Relaxed structures from a DFT study of an adlayer of atomic H on Al-terminated Al3Ti(110)

They can include metastable forms and reference structures, such as a clean host or a free molecule. Learned potentials proposed many of the starting structures, and made any amorphous part.

A slab (Al66H21Ti18), relaxed in rev-vdW-DF2 with the first 48 atoms held:
105
Lattice="10.842 0 0 -2.7105 12.9145 0 0 0 22.5" pbc="T T F"
Al 1.355 2.152 6
Al 4.066 2.152 6
Al 6.776 2.152 6
Al 9.487 2.152 6
Al -1.355 6.457 6
Al 1.355 6.457 6
Al 4.066 6.457 6
Al 6.776 6.457 6
Al -1.355 10.762 6
Al 1.355 10.762 6
Al 4.066 10.762 6
Al 6.776 10.762 6
Al 0 0 7.355
Ti 2.711 0 7.355
Al 5.421 0 7.355
Ti 8.132 0 7.355
Ti 0 4.305 7.355
Al 2.71 4.305 7.355
Ti 5.421 4.305 7.355
Al 8.132 4.305 7.355
Al 0 8.61 7.355
Ti 2.711 8.61 7.355
Al 5.421 8.61 7.355
Ti 8.131 8.61 7.355
Al 1.355 2.152 8.71
Al 4.066 2.152 8.71
Al 6.776 2.152 8.71
Al 9.487 2.152 8.71
Al -1.355 6.457 8.71
Al 1.355 6.457 8.71
Al 4.066 6.457 8.71
Al 6.776 6.457 8.71
Al -1.355 10.762 8.71
Al 1.355 10.762 8.71
Al 4.066 10.762 8.71
Al 6.776 10.762 8.71
Ti 0 0 10.066
Al 2.711 0 10.066
Ti 5.421 0 10.066
Al 8.132 0 10.066
Al 0 4.305 10.066
Ti 2.71 4.305 10.066
Al 5.421 4.305 10.066
Ti 8.132 4.305 10.066
Ti 0 8.61 10.066
Al 2.711 8.61 10.066
Ti 5.421 8.61 10.066
Al 8.131 8.61 10.066
Al 4.051 2.134 11.444
Al 6.767 2.184 11.436
Al 9.467 2.163 11.428
Al 1.319 6.483 11.403
Al 4.071 6.477 11.423
Al 6.751 6.463 11.408
Al 9.44 6.465 11.409
Al -1.379 10.72 11.447
Al 1.306 10.717 11.434
Al 1.354 2.201 11.468
Al 4.034 10.771 11.453
Al 6.753 10.756 11.467
Al 10.794 0.085 12.681
Al 8.119 4.43 12.693
Al 2.628 12.846 12.687
Ti 8.075 0.038 12.789
Ti 5.406 4.321 12.794
Al 2.695 4.531 12.803
Al -0.036 8.544 12.792
Ti 2.664 8.628 12.793
Al 5.35 8.639 12.759
Ti 8.079 8.617 12.802
Ti -0.056 12.911 12.808
Ti -0.028 4.321 12.858
H 4.008 3.622 13.831
H 6.604 0.524 13.885
H 9.389 3.641 13.904
H 6.703 8.012 13.921
H -1.42 12.269 13.889
Al 1.284 6.495 14.078
Al 9.41 6.493 14.097
Al 3.967 6.623 14.128
Al 1.256 10.779 14.132
Al 3.834 1.833 14.25
Al 1.161 2.183 14.171
Al 6.575 2.405 14.196
Al -1.542 10.48 14.246
Al 3.963 10.65 14.173
Al 6.602 10.986 14.15
Al 9.243 1.83 14.266
Al 6.647 6.193 14.256
H 2.532 9.361 14.45
H 0.664 3.823 14.485
H 3.081 0.198 14.577
H 5.91 4.394 14.56
H 8.46 8.929 14.577
H 5.866 12.89 14.558
H 2.682 11.404 15.147
H 7.969 11.24 15.235
H -0.209 1.691 15.313
H 5.229 1.788 15.293
H 2.546 2.531 15.26
H 7.893 2.519 15.333
H 8.055 6.098 15.311
H 5.29 6.815 15.305
H 5.348 10.322 15.261
H -0.112 10.365 15.286

A slab (Al66H21Ti18), relaxed in rev-vdW-DF2 with the first 48 atoms held:
105
Lattice="10.842 0 0 -2.7105 12.9145 0 0 0 22.5" pbc="T T F"
Al 1.355 2.152 6
Al 4.066 2.152 6
Al 6.776 2.152 6
Al 9.487 2.152 6
Al -1.355 6.457 6
Al 1.355 6.457 6
Al 4.066 6.457 6
Al 6.776 6.457 6
Al -1.355 10.762 6
Al 1.355 10.762 6
Al 4.066 10.762 6
Al 6.776 10.762 6
Al 0 0 7.355
Ti 2.711 0 7.355
Al 5.421 0 7.355
Ti 8.132 0 7.355
Ti 0 4.305 7.355
Al 2.71 4.305 7.355
Ti 5.421 4.305 7.355
Al 8.132 4.305 7.355
Al 0 8.61 7.355
Ti 2.711 8.61 7.355
Al 5.421 8.61 7.355
Ti 8.131 8.61 7.355
Al 1.355 2.152 8.71
Al 4.066 2.152 8.71
Al 6.776 2.152 8.71
Al 9.487 2.152 8.71
Al -1.355 6.457 8.71
Al 1.355 6.457 8.71
Al 4.066 6.457 8.71
Al 6.776 6.457 8.71
Al -1.355 10.762 8.71
Al 1.355 10.762 8.71
Al 4.066 10.762 8.71
Al 6.776 10.762 8.71
Ti 0 0 10.066
Al 2.711 0 10.066
Ti 5.421 0 10.066
Al 8.132 0 10.066
Al 0 4.305 10.066
Ti 2.71 4.305 10.066
Al 5.421 4.305 10.066
Ti 8.132 4.305 10.066
Ti 0 8.61 10.066
Al 2.711 8.61 10.066
Ti 5.421 8.61 10.066
Al 8.131 8.61 10.066
Al 4.052 2.155 11.437
Al 6.759 2.183 11.429
Al 9.449 2.173 11.41
Al 4.039 6.418 11.416
Al 6.764 6.439 11.433
Al 9.448 6.434 11.441
Al -1.362 10.738 11.435
Al 1.326 2.151 11.46
Al 1.325 6.448 11.452
Al 4.068 10.743 11.455
Al 1.358 10.772 11.453
Al 6.777 10.796 11.451
Al 5.377 0.012 12.714
Al 10.783 0.124 12.696
Al 8.116 4.275 12.727
Al 5.391 8.423 12.719
Al -0.033 8.492 12.674
Ti 8.09 0.006 12.801
Ti -0.039 4.301 12.812
Ti 5.407 4.277 12.754
Ti 2.691 8.617 12.815
Ti 8.093 8.585 12.784
Ti -0.043 12.873 12.84
Al 2.703 4.28 13.022
H 6.739 0.717 13.873
H 6.661 9.194 13.851
H -1.522 12.338 13.896
H 1.26 9.078 13.969
Al 3.937 2.075 14.109
Al 9.391 2.113 14.145
Al 6.67 6.246 14.147
Al 1.279 6.415 14.146
Al 3.986 6.46 14.115
Al 3.884 10.748 14.145
Al 1.271 2.193 14.17
Al 9.372 6.634 14.201
Al -1.574 10.461 14.198
Al 1.156 10.939 14.222
Al 6.559 11.047 14.231
Al 6.604 2.508 14.292
H -0.275 5.211 14.348
H -0.156 3.46 14.391
H 3.475 9.055 14.41
H 8.59 8.411 14.54
H 5.724 4.163 14.559
H 0.558 12.581 14.553
H 5.817 12.701 14.563
H -0.039 1.526 15.204
H 5.347 6.797 15.247
H -0.013 7.124 15.196
H 5.265 10.377 15.242
H 5.234 1.792 15.275
H 8.002 2.551 15.344
H 8.043 5.973 15.257
H -0.219 10.307 15.281
H 7.941 11.105 15.3
H 2.543 11.182 15.282

A slab (Al66H21Ti18), relaxed in rev-vdW-DF2 with the first 48 atoms held:
105
Lattice="10.842 0 0 -2.7105 12.9145 0 0 0 22.5" pbc="T T F"
Al 1.355 2.152 6
Al 4.066 2.152 6
Al 6.776 2.152 6
Al 9.487 2.152 6
Al -1.355 6.457 6
Al 1.355 6.457 6
Al 4.066 6.457 6
Al 6.776 6.457 6
Al -1.355 10.762 6
Al 1.355 10.762 6
Al 4.066 10.762 6
Al 6.776 10.762 6
Al 0 0 7.355
Ti 2.711 0 7.355
Al 5.421 0 7.355
Ti 8.132 0 7.355
Ti 0 4.305 7.355
Al 2.71 4.305 7.355
Ti 5.421 4.305 7.355
Al 8.132 4.305 7.355
Al 0 8.61 7.355
Ti 2.711 8.61 7.355
Al 5.421 8.61 7.355
Ti 8.131 8.61 7.355
Al 1.355 2.152 8.71
Al 4.066 2.152 8.71
Al 6.776 2.152 8.71
Al 9.487 2.152 8.71
Al -1.355 6.457 8.71
Al 1.355 6.457 8.71
Al 4.066 6.457 8.71
Al 6.776 6.457 8.71
Al -1.355 10.762 8.71
Al 1.355 10.762 8.71
Al 4.066 10.762 8.71
Al 6.776 10.762 8.71
Ti 0 0 10.066
Al 2.711 0 10.066
Ti 5.421 0 10.066
Al 8.132 0 10.066
Al 0 4.305 10.066
Ti 2.71 4.305 10.066
Al 5.421 4.305 10.066
Ti 8.132 4.305 10.066
Ti 0 8.61 10.066
Al 2.711 8.61 10.066
Ti 5.421 8.61 10.066
Al 8.131 8.61 10.066
Al 4.038 2.181 11.433
Al 6.763 2.191 11.434
Al 9.454 2.166 11.412
Al 1.321 6.449 11.421
Al 6.749 6.449 11.399
Al 9.437 6.434 11.401
Al 4.058 6.456 11.419
Al 1.316 10.766 11.446
Al 1.333 2.186 11.464
Al -1.368 10.716 11.464
Al 4.028 10.762 11.46
Al 6.752 10.75 11.471
Al 10.746 0.077 12.66
Al 8.116 4.402 12.701
Al 5.361 8.609 12.734
Al 2.616 12.889 12.699
Ti 2.623 0.017 12.8
Ti 8.039 0.039 12.795
Ti -0.028 4.286 12.849
Ti 5.433 4.323 12.757
Al 2.739 4.421 12.837
Al -0.065 8.468 12.794
Ti 8.075 8.587 12.79
Ti 2.656 8.618 12.86
H -1.537 12.348 13.839
H 6.638 0.653 13.876
H 9.411 3.648 13.938
H 6.698 7.973 13.902
H 1.223 9.325 13.877
Al 3.911 2.139 14.112
Al 1.281 6.391 14.084
Al 3.975 6.524 14.107
Al 9.426 6.455 14.097
Al 6.503 10.981 14.144
Al 1.225 2.131 14.199
Al 6.569 2.483 14.241
Al 6.661 6.169 14.247
Al -1.649 10.483 14.219
Al 3.833 10.719 14.162
Al 9.265 1.847 14.253
Al 1.057 11.137 14.278
H 0.743 3.787 14.453
H 3.274 9.09 14.52
H 5.774 4.31 14.563
H 8.397 8.932 14.564
H 0.371 12.837 14.577
H 5.818 12.8 14.555
H 5.268 10.318 15.211
H 7.881 11.235 15.212
H -0.176 1.664 15.301
H 5.227 1.788 15.25
H 7.922 2.529 15.342
H 2.628 2.585 15.253
H 8.057 6.077 15.317
H 5.27 6.784 15.288
H -0.29 10.439 15.31
H 2.459 11.244 15.304

A slab (Al66H21Ti18), relaxed in rev-vdW-DF2 with the first 48 atoms held:
105
Lattice="10.842 0 0 -2.7105 12.9145 0 0 0 22.5" pbc="T T F"
Al 1.355 2.152 6
Al 4.066 2.152 6
Al 6.776 2.152 6
Al 9.487 2.152 6
Al -1.355 6.457 6
Al 1.355 6.457 6
Al 4.066 6.457 6
Al 6.776 6.457 6
Al -1.355 10.762 6
Al 1.355 10.762 6
Al 4.066 10.762 6
Al 6.776 10.762 6
Al 0 0 7.355
Ti 2.711 0 7.355
Al 5.421 0 7.355
Ti 8.132 0 7.355
Ti 0 4.305 7.355
Al 2.71 4.305 7.355
Ti 5.421 4.305 7.355
Al 8.132 4.305 7.355
Al 0 8.61 7.355
Ti 2.711 8.61 7.355
Al 5.421 8.61 7.355
Ti 8.131 8.61 7.355
Al 1.355 2.152 8.71
Al 4.066 2.152 8.71
Al 6.776 2.152 8.71
Al 9.487 2.152 8.71
Al -1.355 6.457 8.71
Al 1.355 6.457 8.71
Al 4.066 6.457 8.71
Al 6.776 6.457 8.71
Al -1.355 10.762 8.71
Al 1.355 10.762 8.71
Al 4.066 10.762 8.71
Al 6.776 10.762 8.71
Ti 0 0 10.066
Al 2.711 0 10.066
Ti 5.421 0 10.066
Al 8.132 0 10.066
Al 0 4.305 10.066
Ti 2.71 4.305 10.066
Al 5.421 4.305 10.066
Ti 8.132 4.305 10.066
Ti 0 8.61 10.066
Al 2.711 8.61 10.066
Ti 5.421 8.61 10.066
Al 8.131 8.61 10.066
Al 9.471 2.128 11.443
Al 4.031 2.204 11.4
Al 6.741 6.447 11.406
Al 9.434 6.434 11.401
Al 1.32 6.456 11.421
Al 4.053 6.46 11.422
Al 6.75 10.727 11.409
Al 1.341 2.197 11.462
Al 6.769 2.164 11.462
Al -1.361 10.741 11.502
Al 4.039 10.745 11.453
Al 1.334 10.798 11.458
Al 5.323 0.125 12.701
Al 8.111 4.418 12.703
Al 5.372 8.606 12.735
Al 8.034 12.847 12.67
Ti 2.635 0.044 12.794
Ti 8.045 0.003 12.793
Ti 5.421 4.347 12.75
Al 2.732 4.423 12.826
Al -0.068 8.449 12.791
Ti 8.068 8.586 12.786
Ti -0.026 4.279 12.858
Ti 2.659 8.641 12.871
H 9.402 3.664 13.922
H 6.755 7.92 13.926
H 1.222 9.272 13.907
H 3.905 12.484 13.946
H 1.191 0.362 13.957
Al 3.942 2.204 14.093
Al 1.274 6.383 14.091
Al 3.957 6.537 14.107
Al 9.417 6.456 14.103
Al 6.567 10.863 14.087
Al 9.25 1.838 14.232
Al 1.225 2.223 14.212
Al 6.597 2.411 14.157
Al -1.594 10.524 14.189
Al 3.88 10.642 14.216
Al 1.088 11.098 14.226
Al 6.638 6.147 14.27
H 0.671 3.855 14.518
H 5.755 4.452 14.549
H 8.398 8.99 14.538
H 8.513 0.203 14.556
H 3.272 9.02 14.565
H 0.356 12.693 14.555
H 5.307 1.74 15.196
H 7.962 11.284 15.155
H -0.188 1.685 15.259
H 2.613 2.521 15.289
H 7.937 2.592 15.269
H 8.05 6.07 15.322
H 5.246 6.814 15.282
H -0.233 10.377 15.273
H 5.288 10.395 15.281
H 2.479 11.226 15.264

A slab (Al66H24Ti18), relaxed in rev-vdW-DF2 with the first 48 atoms held:
108
Lattice="10.842 0 0 -2.7105 12.9145 0 0 0 22.5" pbc="T T F"
Al 1.355 2.152 6
Al 4.066 2.152 6
Al 6.776 2.152 6
Al 9.487 2.152 6
Al -1.355 6.457 6
Al 1.355 6.457 6
Al 4.066 6.457 6
Al 6.776 6.457 6
Al -1.355 10.762 6
Al 1.355 10.762 6
Al 4.066 10.762 6
Al 6.776 10.762 6
Al 0 0 7.355
Ti 2.711 0 7.355
Al 5.421 0 7.355
Ti 8.132 0 7.355
Ti 0 4.305 7.355
Al 2.71 4.305 7.355
Ti 5.421 4.305 7.355
Al 8.132 4.305 7.355
Al 0 8.61 7.355
Ti 2.711 8.61 7.355
Al 5.421 8.61 7.355
Ti 8.131 8.61 7.355
Al 1.355 2.152 8.71
Al 4.066 2.152 8.71
Al 6.776 2.152 8.71
Al 9.487 2.152 8.71
Al -1.355 6.457 8.71
Al 1.355 6.457 8.71
Al 4.066 6.457 8.71
Al 6.776 6.457 8.71
Al -1.355 10.762 8.71
Al 1.355 10.762 8.71
Al 4.066 10.762 8.71
Al 6.776 10.762 8.71
Ti 0 0 10.066
Al 2.711 0 10.066
Ti 5.421 0 10.066
Al 8.132 0 10.066
Al 0 4.305 10.066
Ti 2.71 4.305 10.066
Al 5.421 4.305 10.066
Ti 8.132 4.305 10.066
Ti 0 8.61 10.066
Al 2.711 8.61 10.066
Ti 5.421 8.61 10.066
Al 8.131 8.61 10.066
Al 1.389 2.144 11.437
Al 9.526 2.123 11.422
Al -1.328 6.432 11.444
Al 4.1 6.496 11.414
Al 6.814 6.463 11.416
Al 6.795 10.733 11.442
Al -1.338 10.762 11.431
Al 1.383 10.77 11.406
Al 4.092 10.781 11.424
Al 4.093 2.168 11.489
Al 6.81 2.172 11.473
Al 1.372 6.477 11.488
Al 0.058 0.057 12.726
Al 5.479 0.054 12.696
Al 8.215 4.24 12.715
Al 2.794 4.409 12.719
Al 5.457 8.556 12.693
Al 0.03 8.716 12.701
Ti 2.758 0.008 12.811
Ti 0.068 4.319 12.803
Ti 5.501 4.336 12.788
Ti 8.161 8.6 12.815
Ti 2.749 8.664 12.805
Ti 5.483 12.88 12.808
H 1.488 3.753 13.897
H 6.901 4.858 13.944
H -1.264 7.989 13.872
H 4.16 9.197 13.932
H 6.861 12.264 13.911
H 1.461 12.358 13.93
Al 9.694 2.268 14.12
Al 4.227 6.357 14.127
Al -1.211 10.89 14.133
Al 1.582 1.915 14.237
Al 7.013 1.907 14.179
Al 4.314 2.374 14.168
Al -1.125 6.175 14.242
Al 1.562 6.718 14.182
Al 6.937 6.679 14.213
Al 1.487 10.543 14.235
Al 4.224 11.002 14.224
Al 6.966 10.454 14.261
H 5.138 3.933 14.533
H 7.742 0.213 14.565
H 2.369 0.329 14.576
H -0.318 4.579 14.577
H 2.267 8.44 14.558
H 7.684 8.697 14.588
H 5.587 1.635 15.212
H 2.934 2.623 15.239
H 8.299 2.618 15.21
H 2.846 6.026 15.23
H 0.17 1.775 15.3
H 8.328 6.096 15.306
H 0.187 6.928 15.261
H 5.544 6.89 15.297
H 0.11 10.359 15.317
H 5.594 10.371 15.332
H 2.877 11.147 15.335
H 8.306 11.158 15.275

A slab (Al66H24Ti18), relaxed in rev-vdW-DF2 with the first 48 atoms held:
108
Lattice="10.842 0 0 -2.7105 12.9145 0 0 0 22.5" pbc="T T F"
Al 1.355 2.152 6
Al 4.066 2.152 6
Al 6.776 2.152 6
Al 9.487 2.152 6
Al -1.355 6.457 6
Al 1.355 6.457 6
Al 4.066 6.457 6
Al 6.776 6.457 6
Al -1.355 10.762 6
Al 1.355 10.762 6
Al 4.066 10.762 6
Al 6.776 10.762 6
Al 0 0 7.355
Ti 2.711 0 7.355
Al 5.421 0 7.355
Ti 8.132 0 7.355
Ti 0 4.305 7.355
Al 2.71 4.305 7.355
Ti 5.421 4.305 7.355
Al 8.132 4.305 7.355
Al 0 8.61 7.355
Ti 2.711 8.61 7.355
Al 5.421 8.61 7.355
Ti 8.131 8.61 7.355
Al 1.355 2.152 8.71
Al 4.066 2.152 8.71
Al 6.776 2.152 8.71
Al 9.487 2.152 8.71
Al -1.355 6.457 8.71
Al 1.355 6.457 8.71
Al 4.066 6.457 8.71
Al 6.776 6.457 8.71
Al -1.355 10.762 8.71
Al 1.355 10.762 8.71
Al 4.066 10.762 8.71
Al 6.776 10.762 8.71
Ti 0 0 10.066
Al 2.711 0 10.066
Ti 5.421 0 10.066
Al 8.132 0 10.066
Al 0 4.305 10.066
Ti 2.71 4.305 10.066
Al 5.421 4.305 10.066
Ti 8.132 4.305 10.066
Ti 0 8.61 10.066
Al 2.711 8.61 10.066
Ti 5.421 8.61 10.066
Al 8.131 8.61 10.066
Al 1.319 2.139 11.434
Al 4.03 2.175 11.421
Al 9.43 2.184 11.434
Al 1.346 6.445 11.445
Al 6.768 6.436 11.413
Al 4.062 6.47 11.405
Al 9.479 6.468 11.423
Al -1.373 10.729 11.449
Al 4.054 10.756 11.427
Al 6.728 2.149 11.466
Al 1.34 10.756 11.45
Al 6.766 10.78 11.469
Al 5.337 0.078 12.704
Al 2.694 4.186 12.69
Al 8.12 4.251 12.691
Al -0.042 8.598 12.686
Al 5.343 8.649 12.669
Al 10.769 0.126 12.771
Ti 5.407 4.315 12.802
Ti 2.664 8.586 12.771
Ti 8.047 8.572 12.814
Ti 8.073 0.001 12.894
Ti 0.006 4.352 12.853
Ti -0.061 12.891 12.898
H 3.861 12.236 13.842
H 3.947 4.887 13.872
H 6.627 8.048 13.927
H -1.51 12.178 13.869
H 9.421 4.876 13.985
Al 9.496 2.185 14.137
Al 4.076 2.098 14.157
Al 1.352 2.287 14.153
Al 6.75 2.413 14.244
Al 6.631 6.222 14.212
Al 1.238 6.602 14.203
Al 3.918 6.706 14.22
Al 9.315 6.71 14.238
Al 1.167 10.603 14.183
Al 6.581 10.756 14.173
Al -1.618 10.379 14.29
Al 3.818 10.375 14.271
H 7.777 0.938 14.396
H 0.868 4.899 14.391
H 0.641 12.223 14.443
H 2.449 0.855 14.459
H 5.902 12.304 14.518
H 5.745 3.971 14.561
H 2.928 8.667 14.572
H 8.545 8.659 14.585
H 5.461 1.682 15.246
H 2.858 2.817 15.193
H 8.226 2.852 15.222
H 7.958 6.092 15.346
H 2.611 6.173 15.321
H 5.264 6.855 15.321
H -0.182 6.96 15.33
H -0.243 10.205 15.332
H 5.23 10.189 15.289
H 2.52 11.004 15.322
H 7.923 11.058 15.322

A slab (Al66H24Ti18), relaxed in rev-vdW-DF2 with the first 48 atoms held:
108
Lattice="10.842 0 0 -2.7105 12.9145 0 0 0 22.5" pbc="T T F"
Al 1.355 2.152 6
Al 4.066 2.152 6
Al 6.776 2.152 6
Al 9.487 2.152 6
Al -1.355 6.457 6
Al 1.355 6.457 6
Al 4.066 6.457 6
Al 6.776 6.457 6
Al -1.355 10.762 6
Al 1.355 10.762 6
Al 4.066 10.762 6
Al 6.776 10.762 6
Al 0 0 7.355
Ti 2.711 0 7.355
Al 5.421 0 7.355
Ti 8.132 0 7.355
Ti 0 4.305 7.355
Al 2.71 4.305 7.355
Ti 5.421 4.305 7.355
Al 8.132 4.305 7.355
Al 0 8.61 7.355
Ti 2.711 8.61 7.355
Al 5.421 8.61 7.355
Ti 8.131 8.61 7.355
Al 1.355 2.152 8.71
Al 4.066 2.152 8.71
Al 6.776 2.152 8.71
Al 9.487 2.152 8.71
Al -1.355 6.457 8.71
Al 1.355 6.457 8.71
Al 4.066 6.457 8.71
Al 6.776 6.457 8.71
Al -1.355 10.762 8.71
Al 1.355 10.762 8.71
Al 4.066 10.762 8.71
Al 6.776 10.762 8.71
Ti 0 0 10.066
Al 2.711 0 10.066
Ti 5.421 0 10.066
Al 8.132 0 10.066
Al 0 4.305 10.066
Ti 2.71 4.305 10.066
Al 5.421 4.305 10.066
Ti 8.132 4.305 10.066
Ti 0 8.61 10.066
Al 2.711 8.61 10.066
Ti 5.421 8.61 10.066
Al 8.131 8.61 10.066
Al 1.383 2.142 11.446
Al 4.1 2.15 11.428
Al 6.804 2.141 11.446
Al 9.521 2.15 11.428
Al -1.328 6.446 11.446
Al 4.093 6.446 11.446
Al 1.389 6.455 11.428
Al 6.81 6.455 11.428
Al -1.321 10.76 11.428
Al 1.383 10.751 11.446
Al 4.099 10.76 11.428
Al 6.804 10.751 11.446
Al 2.761 4.21 12.717
Al 8.182 4.211 12.718
Al 0.051 8.515 12.718
Al 5.472 8.515 12.717
Al -2.659 12.82 12.718
Al 2.762 12.82 12.718
Ti 0.053 4.275 12.801
Ti 5.474 4.274 12.801
Ti 2.764 8.579 12.802
Ti 8.185 8.579 12.802
Ti 0.054 12.884 12.802
Ti 5.475 12.884 12.802
H 4.142 0.645 13.876
H 9.563 0.64 13.881
H 1.432 4.944 13.88
H 6.854 4.948 13.875
H 4.142 9.248 13.881
H -1.279 9.253 13.877
Al 1.55 1.997 14.124
Al 6.971 1.997 14.124
Al -1.16 6.302 14.124
Al 4.262 6.301 14.124
Al 1.551 10.607 14.124
Al 6.972 10.607 14.124
Al 4.289 2.442 14.266
Al 9.708 2.439 14.264
Al 1.577 6.743 14.264
Al 7 6.746 14.265
Al 4.288 11.048 14.264
Al -1.132 11.051 14.265
H -0.386 4.089 14.575
H 5.037 4.092 14.576
H 2.326 8.392 14.575
H 7.748 8.395 14.576
H -0.383 12.699 14.576
H 5.037 12.696 14.575
H 2.928 6.009 15.25
H 5.639 10.315 15.25
H 0.218 1.705 15.25
H 5.638 1.705 15.252
H 2.876 2.532 15.301
H 8.296 2.533 15.3
H 8.349 6.009 15.251
H 0.166 6.836 15.3
H 5.588 6.835 15.3
H 0.217 10.314 15.251
H 2.876 11.141 15.301
H 8.298 11.141 15.301

A slab (Al66H24Ti18), relaxed in rev-vdW-DF2 with the first 48 atoms held:
108
Lattice="10.842 0 0 -2.7105 12.9145 0 0 0 22.5" pbc="T T F"
Al 1.355 2.152 6
Al 4.066 2.152 6
Al 6.776 2.152 6
Al 9.487 2.152 6
Al -1.355 6.457 6
Al 1.355 6.457 6
Al 4.066 6.457 6
Al 6.776 6.457 6
Al -1.355 10.762 6
Al 1.355 10.762 6
Al 4.066 10.762 6
Al 6.776 10.762 6
Al 0 0 7.355
Ti 2.711 0 7.355
Al 5.421 0 7.355
Ti 8.132 0 7.355
Ti 0 4.305 7.355
Al 2.71 4.305 7.355
Ti 5.421 4.305 7.355
Al 8.132 4.305 7.355
Al 0 8.61 7.355
Ti 2.711 8.61 7.355
Al 5.421 8.61 7.355
Ti 8.131 8.61 7.355
Al 1.355 2.152 8.71
Al 4.066 2.152 8.71
Al 6.776 2.152 8.71
Al 9.487 2.152 8.71
Al -1.355 6.457 8.71
Al 1.355 6.457 8.71
Al 4.066 6.457 8.71
Al 6.776 6.457 8.71
Al -1.355 10.762 8.71
Al 1.355 10.762 8.71
Al 4.066 10.762 8.71
Al 6.776 10.762 8.71
Ti 0 0 10.066
Al 2.711 0 10.066
Ti 5.421 0 10.066
Al 8.132 0 10.066
Al 0 4.305 10.066
Ti 2.71 4.305 10.066
Al 5.421 4.305 10.066
Ti 8.132 4.305 10.066
Ti 0 8.61 10.066
Al 2.711 8.61 10.066
Ti 5.421 8.61 10.066
Al 8.131 8.61 10.066
Al 4.046 2.134 11.44
Al 1.338 2.165 11.44
Al 6.754 2.182 11.432
Al 9.456 2.172 11.397
Al 1.323 6.446 11.435
Al 4.035 6.454 11.439
Al 6.745 6.457 11.425
Al 9.46 6.459 11.44
Al 1.318 10.745 11.432
Al -1.395 10.759 11.432
Al 4.03 10.786 11.478
Al 6.748 10.779 11.486
Al 10.79 0.115 12.708
Al 2.676 4.385 12.715
Al 8.097 4.396 12.696
Al -0.068 8.688 12.728
Al 5.342 8.664 12.72
Al 2.644 12.869 12.701
Ti 2.653 0.029 12.8
Ti 8.081 0.064 12.791
Ti -0.041 4.324 12.813
Ti 5.394 4.305 12.817
Ti 2.632 8.605 12.798
Ti 8.063 8.63 12.805
H 6.653 0.545 13.935
H 3.998 3.661 13.879
H 9.396 3.74 13.932
H 1.292 7.973 13.937
H 6.665 8.002 13.893
H -1.457 12.303 13.873
Al 1.207 2.306 14.133
Al 3.893 6.575 14.131
Al 9.308 6.608 14.124
Al 1.13 10.913 14.12
Al 9.347 1.941 14.23
Al 6.626 2.38 14.212
Al 3.818 10.539 14.184
Al 6.517 10.989 14.161
Al 3.861 1.853 14.26
Al 1.161 6.181 14.264
Al 6.582 6.173 14.255
Al -1.61 10.498 14.252
H 3.031 8.944 14.55
H 5.778 12.626 14.541
H 3.096 0.181 14.572
H 0.413 4.536 14.579
H 5.857 4.452 14.59
H 8.444 8.901 14.582
H 5.239 10.292 15.227
H 7.898 11.235 15.243
H 2.527 11.276 15.194
H -0.113 1.777 15.312
H 5.244 1.779 15.316
H 7.957 2.548 15.34
H 2.539 2.594 15.263
H 2.577 6.04 15.303
H 7.994 6.051 15.295
H -0.207 6.892 15.255
H 5.229 6.872 15.262
H -0.195 10.398 15.297

A slab (Al66H30Ti18), relaxed in rev-vdW-DF2 with the first 48 atoms held:
114
Lattice="10.842 0 0 -2.7105 12.9145 0 0 0 22.5" pbc="T T F"
Al 1.355 2.152 6
Al 4.066 2.152 6
Al 6.776 2.152 6
Al 9.487 2.152 6
Al -1.355 6.457 6
Al 1.355 6.457 6
Al 4.066 6.457 6
Al 6.776 6.457 6
Al -1.355 10.762 6
Al 1.355 10.762 6
Al 4.066 10.762 6
Al 6.776 10.762 6
Al 0 0 7.355
Ti 2.711 0 7.355
Al 5.421 0 7.355
Ti 8.132 0 7.355
Ti 0 4.305 7.355
Al 2.71 4.305 7.355
Ti 5.421 4.305 7.355
Al 8.132 4.305 7.355
Al 0 8.61 7.355
Ti 2.711 8.61 7.355
Al 5.421 8.61 7.355
Ti 8.131 8.61 7.355
Al 1.355 2.152 8.71
Al 4.066 2.152 8.71
Al 6.776 2.152 8.71
Al 9.487 2.152 8.71
Al -1.355 6.457 8.71
Al 1.355 6.457 8.71
Al 4.066 6.457 8.71
Al 6.776 6.457 8.71
Al -1.355 10.762 8.71
Al 1.355 10.762 8.71
Al 4.066 10.762 8.71
Al 6.776 10.762 8.71
Ti 0 0 10.066
Al 2.711 0 10.066
Ti 5.421 0 10.066
Al 8.132 0 10.066
Al 0 4.305 10.066
Ti 2.71 4.305 10.066
Al 5.421 4.305 10.066
Ti 8.132 4.305 10.066
Ti 0 8.61 10.066
Al 2.711 8.61 10.066
Ti 5.421 8.61 10.066
Al 8.131 8.61 10.066
Al 4.081 2.142 11.421
Al 1.376 2.156 11.425
Al 9.468 6.424 11.444
Al 1.355 6.482 11.416
Al 4.078 6.497 11.423
Al 6.776 6.467 11.425
Al 4.027 10.744 11.423
Al 6.82 10.717 11.387
Al -1.343 10.75 11.397
Al 1.348 10.764 11.391
Al 6.784 2.17 11.473
Al 9.509 2.154 11.484
Al 0.023 8.649 12.598
Al 5.454 8.579 12.634
Al 5.455 0.132 12.695
Al 10.817 0.107 12.706
Al 2.751 4.218 12.653
H 5.447 11.098 12.74
Al 8.138 4.103 12.797
Ti 8.183 8.612 12.844
Ti -0.002 12.877 12.797
Ti 0.043 4.348 12.92
Ti 5.405 4.359 12.861
Ti 2.728 8.661 12.86
Ti 5.423 12.882 12.968
H -1.404 12.394 13.933
H 1.439 12.468 13.925
H 1.543 4.826 13.954
H 4.157 5.059 14.05
H -1.212 8.354 14.008
H 6.88 12.218 14
Al 1.412 2.091 14.111
Al 3.997 2.223 14.12
H 6.659 4.992 14.094
H 1.291 8.668 14.054
Al -1.301 6.422 14.182
Al 1.44 6.62 14.213
Al 6.857 6.731 14.245
Al -1.309 10.645 14.191
Al 1.384 10.706 14.191
Al 4.077 6.805 14.269
Al 6.923 10.383 14.341
Al 4.037 10.518 14.317
H 2.706 0.774 14.41
Al 6.633 2.155 14.388
H 4.543 12.166 14.447
H 8.198 1.007 14.471
Al 9.561 2.254 14.482
H 0.243 3.408 14.45
H 5.28 3.52 14.459
H -0.614 4.888 14.515
H 7.599 8.56 14.599
H 3.347 8.685 14.606
H 0.196 1.248 14.935
H 5.09 1.402 15.104
H 2.661 2.82 15.136
H 0.097 7.002 15.244
H 8.22 6.172 15.325
H 0.025 10.272 15.295
H 2.728 6.24 15.378
H 5.475 7.008 15.361
H 5.51 10.158 15.354
H 8.249 11.014 15.412
H 2.621 11.064 15.398
H 7.055 2.59 15.86
H 9.382 2.59 16.026
